Orthorhombic Rb4CaCdCl8 from first principles

This crystal was derived from Fr2CdCl4 (I4/mmm; itself a constructed crystal) by replacing 50% of the Cd by Ca in an ordered pattern, then replacing Fr by Rb.

How was it computed?
VASP relaxed the cell in r2SCAN, with PBE PAW potentials (Cl, Ca_sv, Rb_sv, Cd), a 450 eV cutoff, Gaussian smearing of 0.02 eV. That geometry also served for the hybrid HSE06 (VASP). A copy was also relaxed with PBEsol (VASP) and the machine-learned potential PET-MAD-S 1.6.

Computing times, on virtual CPUs of a shared Intel Xeon server
Method | k-points | One run
r2SCAN (VASP) | 3×4×4 | 5.7 min on 2 CPUs
PBEsol (VASP) | 3×4×4 | 2.9 min on 2 CPUs
MS2 (VASP) | 3×4×4 | 11 min on 1 CPU
HSE06 (VASP) | 2×2×2 | 99 s on 16 CPUs
HSE03 (VASP) | 2×2×2 | 1.8 min on 16 CPUs
PET-MAD-S 1.6 | n/a | under 1 s on 1 CPU
One run is the wall time to compute the 14-atom cell from scratch, at fixed geometry with those k-points, plus any analysis of its bands, orbitals and charges, which differs between methods.

What does the calculation predict?
Property | r2SCAN | HSE06 | PBEsol | PET-MAD-S 1.6
Band gap (eV) | 4.98 | 5.69 | 4.26 | n/a
Formation energy (eV/atom) | −2.165 | n/a | −1.916 | −2.196
Volume per atom (Å³) | 32.53 | n/a | 31.69 | 32.47
Harmonic-mean electron mass (m_e) | 0.507 | n/a | 0.468 | n/a
Long-wavelength refractive index | n/a | n/a | 1.63 | n/a
Highest TO phonon at Γ (cm⁻¹) | n/a | n/a | 287 | 292

In r2SCAN the gap is nearly direct; the valence edge is mainly Cl p; the conduction edge is mainly Cd s and Cl s. AK13 in the program VASP disagrees on the harmonic-mean electron mass, giving 1.135 m_e.

What is known of its stability?
At 0 K, r2SCAN finds a vibration that is very soft or unstable.

Where are the atoms?
The crystal is orthorhombic, Cmmm (No. 65), with a = 7.450 Å, b = 16.413 Å, c = 7.448 Å. Its sites are Cl 8o (0.252, 0, 0.253), 4i (0, 0.1648, 0), 4j (0, 0.3404, 1/2); Ca 2a (0, 0, 0); Cd 2c (0, 1/2, 1/2); Rb 4i (0, 0.3600, 0), 4j (0, 0.1419, 1/2). Ca has 6 Cl at 2.66 to 2.70 Å; Cd has 6 Cl at 2.60 to 2.62 Å.